Relaxed surfaces of Mg2NiIn8 (P4/mmm)

Miller indices refer to the conventional cell with roughly a = 4.6 Å, c = 12.4 Å. A slab's termination, or an adsorbate's site, needn't be the most stable one. Unless it was free, the lattice is the bulk crystal's, which may come from another functional.

A (001) slab (8 In, 2 Mg and 1 Ni atoms), relaxed in RPBE with the first 3 atoms held:
11
Lattice="4.6143 0 0 0 4.6143 0 0 0 24.7761" pbc="T T F"
In 2.307 0 12.058
In 0 2.307 12.058
Ni 0 0 13.612
In 2.307 0 7.214
In 0 2.307 7.214
Mg 0 0 9.673
In 2.307 2.307 9.682
In 2.307 0 15.139
In 0 2.307 15.139
Mg 0 0 17.366
In 2.307 2.307 17.684

A (001) slab with C added as an adsorbate (1 C, 16 In, 4 Mg and 2 Ni atoms), relaxed in RPBE with the first 14 atoms held:
23
Lattice="4.6143 4.6143 0 -4.6143 4.6143 0 0 0 24.7761" pbc="T T F"
In 0 2.307 5.964
In -2.307 4.614 5.964
In 2.307 4.614 5.964
In 0 6.921 5.964
Mg 0 0 8.423
In -2.307 2.307 8.432
In 2.307 2.307 8.432
Mg 0 4.614 8.423
In 0 2.307 10.808
In -2.307 4.614 10.808
In 2.307 4.614 10.808
In 0 6.921 10.808
Ni 0 0 12.362
Ni 0 4.614 12.362
In 0.014 2.307 13.928
In -2.308 4.596 13.882
In 2.307 4.632 13.882
In -0.018 6.921 13.922
Mg 0.005 0.075 16.204
Mg 0.005 4.539 16.204
C 0.006 2.307 16.281
In -2.249 6.921 16.629
In 2.26 6.921 16.626

A (001) slab with O added as an adsorbate (16 In, 4 Mg, 2 Ni and 1 O atoms), relaxed in RPBE with the first 14 atoms held:
23
Lattice="4.6143 4.6143 0 -4.6143 4.6143 0 0 0 24.7761" pbc="T T F"
In 0 2.307 5.964
In -2.307 4.614 5.964
In 2.307 4.614 5.964
In 0 6.921 5.964
Mg 0 0 8.423
In -2.307 2.307 8.432
In 2.307 2.307 8.432
Mg 0 4.614 8.423
In 0 2.307 10.808
In -2.307 4.614 10.808
In 2.307 4.614 10.808
In 0 6.921 10.808
Ni 0 0 12.362
Ni 0 4.614 12.362
In 0.708 2.307 13.772
In -2.33 4.139 13.881
In 2.285 5.089 13.881
In -0.491 6.921 13.858
Mg -0.363 0.512 16.266
Mg -0.363 4.102 16.266
O 0.424 2.307 16.421
In 1.329 6.921 16.489
In -1.91 6.921 16.842

A (001) slab with O added as an adsorbate (16 In, 4 Mg, 2 Ni and 1 O atoms), relaxed in RPBE with the first 14 atoms held:
23
Lattice="4.6143 4.6143 0 -4.6143 4.6143 0 0 0 24.7761" pbc="T T F"
In 0 2.307 5.964
In -2.307 4.614 5.964
In 2.307 4.614 5.964
In 0 6.921 5.964
Mg 0 0 8.423
In -2.307 2.307 8.432
In 2.307 2.307 8.432
Mg 0 4.614 8.423
In 0 2.307 10.808
In -2.307 4.614 10.808
In 2.307 4.614 10.808
In 0 6.921 10.808
Ni 0 0 12.362
Ni 0 4.614 12.362
In 0.26 6.921 13.827
In -0.268 2.307 13.851
In 2.361 4.359 13.984
In -2.253 4.87 13.984
In 2.04 6.921 16.385
Mg 0.373 0.663 16.527
Mg 0.373 3.951 16.527
In -1.271 6.921 16.766
O 1.183 2.307 17.196

A (001) slab with O added as an adsorbate (16 In, 4 Mg, 2 Ni and 1 O atoms), relaxed in RPBE with the first 14 atoms held:
23
Lattice="4.6143 4.6143 0 -4.6143 4.6143 0 0 0 24.7761" pbc="T T F"
In 0 2.307 5.964
In -2.307 4.614 5.964
In 2.307 4.614 5.964
In 0 6.921 5.964
Mg 0 0 8.423
In -2.307 2.307 8.432
In 2.307 2.307 8.432
Mg 0 4.614 8.423
In 0 2.307 10.808
In -2.307 4.614 10.808
In 2.307 4.614 10.808
In 0 6.921 10.808
Ni 0 0 12.362
Ni 0 4.614 12.362
In 0 2.307 13.86
In -2.307 4.614 13.942
In 2.307 4.614 13.942
In 0 6.921 13.85
O 0 2.307 16.239
Mg 0 0.365 16.32
Mg 0 4.249 16.32
In -1.681 6.921 16.552
In 1.681 6.921 16.552

A (001) slab with O added as an adsorbate (16 In, 4 Mg, 2 Ni and 1 O atoms), relaxed in RPBE with the first 14 atoms held:
23
Lattice="4.6143 4.6143 0 -4.6143 4.6143 0 0 0 24.7761" pbc="T T F"
In 0 2.307 5.964
In -2.307 4.614 5.964
In 2.307 4.614 5.964
In 0 6.921 5.964
Mg 0 0 8.423
In -2.307 2.307 8.432
In 2.307 2.307 8.432
Mg 0 4.614 8.423
In 0 2.307 10.808
In -2.307 4.614 10.808
In 2.307 4.614 10.808
In 0 6.921 10.808
Ni 0 0 12.362
Ni 0 4.614 12.362
In 0.145 2.269 13.946
In -2.305 4.444 13.857
In 2.331 4.769 13.854
In -0.135 6.874 14.017
In -2.367 2.619 16.426
Mg -2.328 6.064 16.437
Mg 0.562 4.212 16.46
In 3.905 4.37 16.785
O 2.067 3.212 17.195

A (001) slab (16 In, 4 Mg and 2 Ni atoms), relaxed in RPBE with the first 14 atoms held:
22
Lattice="4.6143 4.6143 0 -4.6143 4.6143 0 0 0 24.7761" pbc="T T F"
In 0 2.307 5.964
In -2.307 4.614 5.964
In 2.307 4.614 5.964
In 0 6.921 5.964
Mg 0 0 8.423
In -2.307 2.307 8.432
In 2.307 2.307 8.432
Mg 0 4.614 8.423
In 0 2.307 10.808
In -2.307 4.614 10.808
In 2.307 4.614 10.808
In 0 6.921 10.808
Ni 0 0 12.362
Ni 0 4.614 12.362
In -0.014 2.307 13.913
In -2.306 4.629 13.914
In 2.309 4.599 13.914
In 0.017 6.921 13.914
Mg 0.001 4.617 16.146
Mg 0.001 9.226 16.146
In -2.304 2.307 16.446
In -2.306 6.921 16.446

A (001) slab (16 In, 4 Mg and 2 Ni atoms), relaxed in r2SCAN:
22
Lattice="4.4932 0 0 0 8.9865 0 0 0 26.7691" pbc="T T F"
In 0 6.782 7.539
In 2.247 8.896 7.596
Mg 0 4.382 9.375
In 2.247 2.352 9.47
Mg 0 0.06 9.794
In 2.247 6.575 9.758
In 2.247 0.067 11.838
In 0 2.358 11.845
In 0 6.702 11.941
In 2.247 4.462 11.957
Ni 0 0.047 13.27
Ni 0 4.54 13.499
In 0 2.209 14.829
In 2.247 8.955 14.812
In 2.247 4.56 14.931
In 0 6.851 14.924
In 2.247 2.082 17.011
Mg 0 4.554 16.975
In 2.247 6.846 17.299
Mg 0 8.875 17.394
In 0 2.289 19.23
In 2.247 4.403 19.173

A (113) slab (40 In, 10 Mg and 5 Ni atoms), relaxed in r2SCAN:
55
Lattice="6.3544 0 0 3.1772 15.6632 0 0 0 25.1149" pbc="T T F"
In 1.543 0.088 7.195
In 4.809 0.087 7.187
In 3.175 2.842 7.337
In 1.586 5.94 7.351
In 4.777 5.934 7.353
Mg 6.353 2.921 7.463
In 6.35 8.898 7.55
Mg 3.171 9.005 7.672
In 4.729 11.801 7.746
In 7.975 11.804 7.729
Ni 6.353 13.878 7.947
Mg 3.178 0.958 9.925
In 7.975 13.917 9.945
In 6.355 1.029 9.984
In 1.609 3.978 9.963
In 4.74 3.982 9.963
In 4.737 13.923 9.952
In 3.177 6.936 10.061
Mg 6.354 6.883 10.075
Ni 3.179 11.815 10.221
In 4.824 9.766 10.271
In 7.882 9.771 10.269
In 4.749 11.944 12.389
In 7.963 11.942 12.388
Mg 3.175 4.926 12.541
In 1.589 2.031 12.557
In 4.766 2.031 12.557
In 6.352 4.963 12.563
Ni 6.354 9.863 12.557
Mg 3.179 14.799 12.573
In 6.357 14.763 12.552
In 1.605 7.782 12.726
In 4.746 7.783 12.727
In 4.827 9.955 14.846
In 7.885 9.96 14.844
Ni 3.175 7.911 14.894
Mg 6.354 12.842 15.04
In 3.176 3.033 15.131
In 3.178 12.79 15.054
In 1.568 0.085 15.151
In 4.791 0.08 15.152
Mg 6.353 3.104 15.19
In 1.618 5.803 15.163
In 4.734 5.809 15.17
Ni 6.356 5.847 17.168
In 1.625 7.924 17.369
In 4.734 7.922 17.385
Mg 3.183 10.721 17.443
In 6.358 10.828 17.565
Mg 3.179 1.141 17.652
In 6.357 1.22 17.778
In 4.769 13.785 17.764
In 7.931 13.792 17.762
In 1.635 3.974 17.92
In 4.722 3.976 17.928

A (112) slab (64 In, 16 Mg and 8 Ni atoms), relaxed in r2SCAN with the first 24 atoms held:
88
Lattice="6.3544 0 0 0 27.9186 0 0 0 25.6557" pbc="T T F"
Ni 3.177 9.62 11.413
Ni 3.177 23.58 11.413
In 1.589 7.558 12.143
In 4.766 7.558 12.143
In 1.589 21.517 12.143
In 4.766 21.517 12.143
Mg 0 4.736 12.485
In 3.177 4.798 12.516
Mg 0 18.696 12.485
In 3.177 18.757 12.516
In 1.589 1.918 12.828
In 4.766 1.918 12.828
In 1.589 15.877 12.828
In 4.766 15.877 12.828
In 0 12.997 13.14
In 0 26.956 13.14
Mg 3.177 13.058 13.171
Mg 3.177 27.017 13.171
In 1.589 10.237 13.513
In 4.766 10.237 13.513
In 1.589 24.196 13.513
In 4.766 24.196 13.513
Ni 0 8.174 14.242
Ni 0 22.133 14.242
In 1.591 4.615 7.235
In 4.764 4.615 7.235
In 0 1.791 7.593
Mg 3.177 1.805 7.707
In 0 15.796 7.695
In 1.623 26.946 7.753
In 4.731 26.946 7.753
In 1.591 13.014 7.9
In 4.763 13.014 7.9
Mg 3.177 15.711 7.872
Ni 0 11.136 8.807
Ni 0 25.204 8.8
In 1.607 23.14 9.019
In 4.747 23.14 9.019
In 1.621 9.099 9.092
In 4.733 9.099 9.092
In 0 6.358 9.519
Mg 3.177 6.381 9.554
In 0 20.436 9.584
Mg 3.177 20.558 9.661
In 1.581 17.679 9.797
In 4.773 17.679 9.797
In 1.566 3.396 10.077
In 4.789 3.396 10.077
Mg 0 0.421 10.348
In 3.177 0.446 10.398
Mg 0 14.523 10.445
In 3.177 14.408 10.499
In 1.624 25.623 10.749
In 4.73 25.623 10.749
In 1.611 11.655 10.756
In 4.744 11.655 10.756
In 1.567 6.14 14.9
In 4.788 6.14 14.9
In 1.553 20.09 14.907
In 4.801 20.09 14.907
Mg 3.177 3.271 15.21
In 0 3.387 15.157
In 0 17.348 15.257
Mg 3.177 17.374 15.308
In 1.612 14.399 15.579
In 4.743 14.399 15.579
In 1.596 0.116 15.858
In 4.759 0.116 15.858
Mg 0 25.155 15.994
Mg 0 11.413 16.102
In 3.177 11.437 16.137
In 3.177 25.277 16.072
In 1.556 8.696 16.564
In 4.798 8.696 16.564
In 1.57 22.573 16.636
In 4.785 22.573 16.636
Ni 3.177 6.658 16.849
Ni 3.177 20.509 16.855
Mg 0 2.084 17.784
In 1.586 4.78 17.756
In 4.769 4.78 17.756
Mg 0 15.99 17.949
In 1.554 18.767 17.903
In 4.801 18.767 17.903
In 3.177 1.998 17.96
In 3.177 16.004 18.063
In 1.587 13.179 18.421
In 4.768 13.179 18.421

A (101) slab (48 In, 12 Mg and 6 Ni atoms), relaxed in r2SCAN:
66
Lattice="8.9865 0 0 0 13.2164 0 0 0 27.0168" pbc="T T F"
In 2.247 7.46 6.997
In 4.517 0.76 7.929
In 8.963 0.76 7.929
Mg 4.655 8.835 8.064
Mg 8.825 8.835 8.064
In 2.247 2.876 8.488
In 6.74 2.936 8.467
In 2.247 10.568 8.53
In 6.74 10.838 8.466
In 0.097 5.433 8.733
In 4.396 5.433 8.733
Ni 0.019 11.747 9.399
Ni 4.474 11.747 9.399
In 6.74 7.444 9.843
In 2.247 0.009 9.943
In 6.74 0.108 10.035
In 2.247 7.545 10.091
Mg 4.506 2.365 10.706
Mg 8.974 2.365 10.706
In 4.528 9.602 10.917
In 8.952 9.602 10.917
In 2.247 4.599 11.177
In 6.74 4.567 11.158
Mg 4.542 6.59 12.014
Mg 8.938 6.59 12.014
In 0.012 12.395 12.005
In 4.482 12.395 12.005
In 2.247 1.334 12.836
In 6.74 1.304 12.897
In 2.247 8.792 12.928
In 6.74 8.759 12.895
In 0 3.553 13.508
In 4.493 3.553 13.508
Ni 0 10.161 13.508
Ni 4.493 10.161 13.508
In 2.247 5.802 14.12
In 6.74 11.53 14.089
In 2.247 11.564 14.122
In 6.74 5.772 14.18
Mg 0.049 0.516 15.003
Mg 4.445 0.516 15.003
In 4.505 7.927 15.012
In 8.975 7.927 15.012
In 6.74 2.507 15.839
In 2.247 2.539 15.859
In 0.035 10.721 16.1
In 4.458 10.721 16.1
Mg 0.013 4.741 16.311
Mg 4.481 4.741 16.311
In 6.74 12.778 16.926
In 2.247 6.998 16.981
In 6.74 7.097 17.074
In 2.247 12.878 17.174
Ni 4.512 8.576 17.618
Ni 8.968 8.576 17.618
In 4.59 1.673 18.284
In 8.89 1.673 18.284
In 2.247 4.17 18.55
In 6.74 4.23 18.529
In 6.74 9.755 18.486
In 2.247 9.484 18.551
Mg 0.162 11.488 18.953
Mg 4.331 11.488 18.953
In 0.024 6.346 19.088
In 4.469 6.346 19.088
In 6.74 12.863 20.02
